Relaxed structures: P63/mmc Ti(0001) on P63/mmc InGaO3(0001)

8 cells of Ti(0001) on 6 of InGaO3(0001), with [11-20] along [01-10]; the film is strained by −1.8% and −1.8% in the plane and +1.1% along its normal. The learned potential PET-MAD placed the film on the substrate, for up to three pairs of terminations. DFT then relaxed up to 6 Å on each side of the interface, with the rest of the substrate held and the rest of the film rigid, and the same atoms of each slab alone.

The interface (Ga18In18O54Ti40), relaxed in r2SCAN+rVV10:
130
Lattice="-4.9823 -2.8765 0 4.9823 -8.6296 0 0 0 43.2" pbc="T T F"
O 1.264 -8.862 6.776
O -0.396 -5.986 6.776
O -2.057 -3.109 6.776
Ga 0.373 -7.459 7.477
Ga -1.288 -4.582 7.477
Ga -2.949 -1.706 7.477
O 3.28 -7.694 9.341
O 0.043 -7.645 9.258
O -1.617 -4.769 9.258
O 1.619 -4.818 9.341
O -3.278 -1.892 9.258
O -0.042 -1.941 9.341
In 3.279 -5.777 10.296
In 1.618 -2.9 10.296
In -0.042 -0.024 10.296
In 1.691 -8.611 10.453
In 0.03 -5.734 10.453
In -1.631 -2.858 10.453
O 0.01 -9.581 11.383
O -1.651 -6.705 11.383
O -3.312 -3.828 11.383
O 3.31 -9.593 11.46
O 1.65 -6.716 11.46
O -0.011 -3.84 11.46
Ga 0 -9.588 13.377
O 1.661 -8.629 13.377
Ga -1.661 -6.712 13.377
Ga 1.661 -6.712 13.377
O 0 -5.753 13.377
O 3.321 -5.753 13.377
Ga -3.322 -3.835 13.377
Ga 0 -3.835 13.377
O -1.661 -2.876 13.377
O 1.661 -2.876 13.377
Ga -1.661 -0.959 13.377
O 0 0 13.377
O 0 -9.588 15.332
O -1.661 -6.712 15.332
O 1.661 -6.712 15.332
O -3.322 -3.835 15.332
O 0 -3.835 15.332
O -1.661 -0.959 15.332
In 1.661 -8.629 16.384
In 0 -5.753 16.384
In 3.321 -5.753 16.384
In -1.661 -2.876 16.384
In 1.661 -2.876 16.384
In 0 0 16.384
O 0 -7.671 17.436
O 3.322 -7.671 17.436
O -1.661 -4.794 17.436
O 1.661 -4.794 17.436
O -3.321 -1.918 17.436
O 0 -1.918 17.436
O 1.661 -8.629 19.391
Ga 0 -7.671 19.391
Ga 3.322 -7.671 19.391
O 0 -5.753 19.391
O 3.321 -5.753 19.391
Ga -1.661 -4.794 19.391
Ga 1.661 -4.794 19.391
O -1.661 -2.876 19.391
O 1.661 -2.876 19.391
Ga -3.321 -1.918 19.391
Ga 0 -1.918 19.391
O 0 0 19.391
O -0.063 -7.645 21.308
O -3.349 -1.954 21.315
O 3.414 -7.652 21.372
O -1.624 -4.817 21.364
O 1.67 -4.766 21.422
O -0.03 -1.93 21.384
In 1.676 -8.64 22.096
In 0.024 -5.755 22.357
In -1.681 -2.903 22.359
In 3.318 -5.774 22.467
In -3.35 -5.685 22.451
In 0.03 -11.474 22.57
O 3.256 -9.6 23.436
O 1.601 -6.885 23.428
O -3.297 -3.795 23.445
O 0.114 -9.363 23.488
O -1.683 -6.69 23.481
O -0.013 -3.818 23.692
Ga 0.92 -8.053 24.865
Ga -1.121 -6.458 25.24
Ga -2.082 -1.551 25.203
Ti -0.07 -3.581 25.624
O -0.324 -10.907 26.057
O 2.193 -6.28 26.221
O 1.294 -2.472 26.209
Ti 2.993 -7.898 27.013
Ti 0.409 -0.919 26.953
Ti 0.627 -9.569 27.093
Ti 0.48 -6.562 27.153
Ti -1.995 -5.116 27.227
Ti -1.958 -7.977 27.405
Ti -1.936 -2.383 27.496
Ti 1.326 -8.125 29.417
Ti 3.834 -6.698 29.464
Ti -3.723 -2.435 29.492
Ti -1.16 -0.847 29.465
Ti -1.168 -6.649 29.637
Ti 1.306 -5.261 29.563
Ti -1.112 -3.867 29.596
Ti 1.305 -2.341 29.564
Ti 0.494 -9.559 31.861
Ti 2.985 -8.12 31.861
Ti 0.494 -6.682 31.861
Ti -1.997 -5.244 31.861
Ti 2.985 -5.244 31.861
Ti 0.494 -3.806 31.861
Ti -1.997 -2.367 31.861
Ti 0.494 -0.929 31.861
Ti 1.323 -8.125 34.245
Ti -1.168 -6.686 34.245
Ti 3.814 -6.686 34.245
Ti 1.323 -5.248 34.245
Ti -1.168 -3.81 34.245
Ti -3.659 -2.372 34.245
Ti 1.323 -2.372 34.245
Ti -1.168 -0.933 34.245
Ti 0.491 -9.564 36.44
Ti 2.983 -8.126 36.44
Ti 0.492 -6.688 36.44
Ti -2 -5.25 36.44
Ti 2.983 -5.25 36.44
Ti 0.492 -3.811 36.44
Ti -2 -2.373 36.44
Ti 0.491 -0.935 36.44

The strained slab of P63/mmc Ti(0001) alone (Ti40), relaxed in r2SCAN+rVV10:
40
Lattice="-4.9823 -2.8765 0 4.9823 -8.6296 0 0 0 22.4" pbc="T T F"
Ti 0.539 -9.515 6.629
Ti -1.951 -8.075 6.631
Ti 3.03 -8.078 6.632
Ti 0.538 -6.639 6.634
Ti -1.951 -5.202 6.632
Ti -4.445 -3.761 6.632
Ti 0.538 -3.761 6.63
Ti -1.953 -2.323 6.633
Ti -1.127 -9.507 8.806
Ti 1.365 -8.071 8.809
Ti -1.127 -6.631 8.81
Ti -3.618 -5.192 8.806
Ti 1.365 -5.192 8.807
Ti -1.126 -3.755 8.808
Ti -3.619 -2.316 8.809
Ti -1.126 -0.878 8.81
Ti 0.537 -9.509 11.201
Ti -1.954 -8.071 11.201
Ti 3.028 -8.071 11.201
Ti 0.537 -6.632 11.201
Ti -1.954 -5.194 11.201
Ti -4.445 -3.756 11.201
Ti 0.537 -3.756 11.201
Ti -1.954 -2.318 11.201
Ti -1.125 -9.513 13.584
Ti 1.366 -8.075 13.584
Ti -1.125 -6.637 13.584
Ti -3.616 -5.198 13.584
Ti 1.366 -5.198 13.584
Ti -1.125 -3.76 13.584
Ti -3.616 -2.322 13.584
Ti -1.125 -0.884 13.584
Ti 0.535 -9.515 15.78
Ti -1.956 -8.077 15.78
Ti 3.026 -8.077 15.78
Ti 0.535 -6.638 15.78
Ti -1.956 -5.2 15.78
Ti -4.448 -3.762 15.78
Ti 0.535 -3.762 15.78
Ti -1.956 -2.324 15.78
